Relaxed structures from a DFT study of interstitial Ge in Si (Fd-3m)

They can include metastable forms, forms that only their symmetry keeps from distorting, and reference structures, such as a clean host or a free molecule. Many lattices were held, and may come from another functional. Learned potentials proposed many of the starting structures, and made any amorphous part.

A supercell with the defect (1 Ge and 216 Si atoms), relaxed in r2SCAN:
217
Lattice="16.3327 0 0 0 0 16.3327 0 -16.3327 0" pbc="T T T"
Si 11.568 -15.654 0.686
Si 0.654 -15.646 0.657
Si 6.12 -15.649 0.676
Si 3.397 -12.917 0.665
Si 8.845 -12.93 0.682
Si 14.286 -12.927 0.682
Si 0.678 -10.205 0.679
Si 6.121 -10.204 0.676
Si 11.567 -10.206 0.684
Si 3.401 -7.484 0.679
Si 8.847 -7.495 0.675
Si 14.291 -7.485 0.681
Si 0.68 -4.764 0.679
Si 6.123 -4.766 0.679
Si 11.572 -4.765 0.683
Si 3.392 -2.042 0.669
Si 8.846 -2.045 0.682
Si 14.289 -2.044 0.682
Si 4.751 -14.278 2.018
Si 10.206 -14.292 2.044
Si 15.644 -14.289 2.039
Si 2.038 -11.566 2.038
Si 7.481 -11.561 2.031
Si 12.926 -11.568 2.043
Si 4.762 -8.846 2.039
Si 10.207 -8.848 2.043
Si 15.651 -8.846 2.041
Si 2.042 -6.123 2.04
Si 7.483 -6.141 2.025
Si 12.929 -6.128 2.044
Si 4.755 -3.399 2.029
Si 10.207 -3.408 2.04
Si 15.648 -3.407 2.038
Si 1.992 -0.684 1.991
Si 7.475 -0.684 2.033
Si 12.927 -0.684 2.046
Si 3.306 -15.617 3.307
Si 8.835 -15.656 3.397
Si 14.287 -15.653 3.404
Si 0.663 -12.918 3.398
Si 6.115 -12.918 3.382
Si 11.565 -12.931 3.406
Si 3.399 -10.207 3.399
Si 8.844 -10.21 3.402
Si 14.285 -10.205 3.402
Si 0.68 -7.485 3.401
Si 6.123 -7.489 3.399
Si 11.567 -7.489 3.405
Si 3.402 -4.761 3.401
Si 8.848 -4.791 3.378
Si 14.29 -4.766 3.401
Si 11.565 -2.051 3.409
Si 0.667 -2.042 3.391
Si 6.093 -2.023 3.391
Si 2.017 -14.277 4.75
Si 7.489 -14.264 4.735
Si 7.466 -3.419 4.728
Si 4.651 -0.616 4.651
Si 12.931 -14.288 4.765
Si 4.76 -11.566 4.76
Si 10.206 -11.569 4.765
Si 15.643 -11.561 4.762
Si 2.039 -8.846 4.761
Si 7.486 -8.847 4.762
Si 12.928 -8.848 4.765
Si 4.763 -6.129 4.76
Si 10.212 -6.128 4.762
Si 15.651 -6.127 4.763
Si 2.028 -3.4 4.751
Si 12.933 -3.41 4.768
Si 10.221 -0.655 4.762
Si 15.648 -0.681 4.762
Si 5.962 -15.511 5.986
Si 11.582 -15.652 6.137
Si 0.674 -15.648 6.12
Si 3.376 -12.912 6.115
Si 8.843 -12.93 6.128
Si 14.29 -12.928 6.127
Si 0.675 -10.205 6.122
Si 6.123 -10.207 6.123
Si 11.569 -10.211 6.127
Si 3.4 -7.488 6.123
Si 8.851 -7.491 6.121
Si 14.303 -7.501 6.125
Si 0.678 -4.765 6.122
Si 6.13 -4.78 6.119
Si 11.606 -4.805 6.129
Si 8.964 -2.159 6.06
Si 3.384 -2.02 6.088
Si 14.291 -2.045 6.127
Ge 6.592 -1.377 6.602
Si 4.745 -3.404 7.448
Si 4.723 -14.251 7.497
Si 10.222 -14.28 7.481
Si 15.651 -14.289 7.486
Si 2.029 -11.558 7.481
Si 7.485 -11.566 7.485
Si 12.933 -11.567 7.489
Si 15.656 -8.852 7.486
Si 4.763 -8.846 7.485
Si 10.21 -8.848 7.487
Si 12.957 -6.151 7.491
Si 2.035 -6.131 7.481
Si 7.49 -6.139 7.483
Si 10.267 -3.444 7.52
Si 15.653 -3.405 7.486
Si 2.031 -0.681 7.475
Si 12.939 -0.686 7.496
Si 8.328 -1.382 8.335
Si 3.387 -15.648 8.839
Si 0.679 -12.927 8.846
Si 6.123 -12.924 8.847
Si 3.4 -10.207 8.844
Si 8.848 -10.209 8.849
Si 14.294 -10.208 8.849
Si 0.678 -7.489 8.846
Si 6.124 -7.488 8.849
Si 11.575 -7.494 8.85
Si 3.39 -4.772 8.842
Si 8.858 -4.791 8.845
Si 14.296 -4.767 8.85
Si 0.68 -2.043 8.846
Si 14.295 -15.65 8.852
Si 11.577 -12.929 8.854
Si 11.582 -2.029 8.879
Si 8.938 -15.57 8.959
Si 6.051 -2.132 8.971
Si 2.038 -14.287 10.208
Si 7.473 -14.268 10.232
Si 12.945 -14.285 10.219
Si 4.763 -11.564 10.208
Si 10.21 -11.569 10.21
Si 15.658 -11.564 10.209
Si 2.045 -8.844 10.205
Si 7.487 -8.847 10.209
Si 12.934 -8.85 10.211
Si 4.769 -6.119 10.206
Si 10.216 -6.137 10.213
Si 15.657 -6.125 10.209
Si 2.043 -3.403 10.205
Si 7.539 -3.427 10.246
Si 12.944 -3.402 10.217
Si 15.655 -0.681 10.209
Si 4.752 -0.639 10.229
Si 10.291 -0.634 10.29
Si 0.682 -15.652 11.57
Si 6.133 -15.643 11.591
Si 11.642 -15.633 11.644
Si 3.404 -12.929 11.568
Si 8.854 -12.924 11.582
Si 14.301 -12.923 11.572
Si 0.684 -10.203 11.568
Si 6.127 -10.208 11.57
Si 11.572 -10.211 11.572
Si 3.408 -7.483 11.563
Si 8.85 -7.492 11.574
Si 14.293 -7.485 11.57
Si 0.685 -4.764 11.57
Si 6.137 -4.786 11.593
Si 11.572 -4.763 11.571
Si 3.405 -2.046 11.569
Si 8.883 -2.025 11.589
Si 14.303 -2.044 11.579
Si 4.763 -14.284 12.936
Si 10.219 -14.284 12.946
Si 15.655 -14.29 12.932
Si 2.043 -11.565 12.927
Si 7.49 -11.565 12.935
Si 12.933 -11.57 12.934
Si 10.212 -8.851 12.934
Si 4.767 -8.844 12.926
Si 15.654 -8.846 12.93
Si 2.047 -6.126 12.926
Si 7.494 -6.143 12.948
Si 12.932 -6.125 12.931
Si 4.771 -3.406 12.93
Si 10.221 -3.402 12.945
Si 15.658 -3.406 12.932
Si 2.043 -0.681 12.929
Si 7.497 -0.683 12.941
Si 12.969 -0.686 12.969
Si 3.401 -15.651 14.29
Si 8.851 -15.649 14.297
Si 14.306 -15.648 14.308
Si 0.681 -12.926 14.288
Si 6.125 -12.925 14.294
Si 11.571 -12.923 14.302
Si 3.402 -10.202 14.285
Si 8.848 -10.209 14.294
Si 14.292 -10.206 14.292
Si 0.682 -7.484 14.29
Si 6.125 -7.493 14.298
Si 11.571 -7.486 14.293
Si 3.404 -4.765 14.288
Si 8.851 -4.767 14.296
Si 14.293 -4.765 14.292
Si 0.681 -2.044 14.291
Si 6.127 -2.043 14.293
Si 11.58 -2.043 14.305
Si 2.038 -14.288 15.646
Si 4.762 -11.558 15.643
Si 2.041 -8.845 15.65
Si 2.04 -3.406 15.646
Si 4.762 -0.68 15.649
Si 15.648 -0.683 15.649
Si 7.486 -14.288 15.652
Si 12.93 -14.291 15.657
Si 10.209 -11.566 15.658
Si 15.652 -11.568 15.652
Si 7.487 -8.852 15.651
Si 12.931 -8.847 15.654
Si 4.764 -6.125 15.65
Si 10.21 -6.127 15.655
Si 15.653 -6.125 15.652
Si 7.487 -3.405 15.653
Si 12.934 -3.407 15.657
Si 10.209 -0.682 15.656
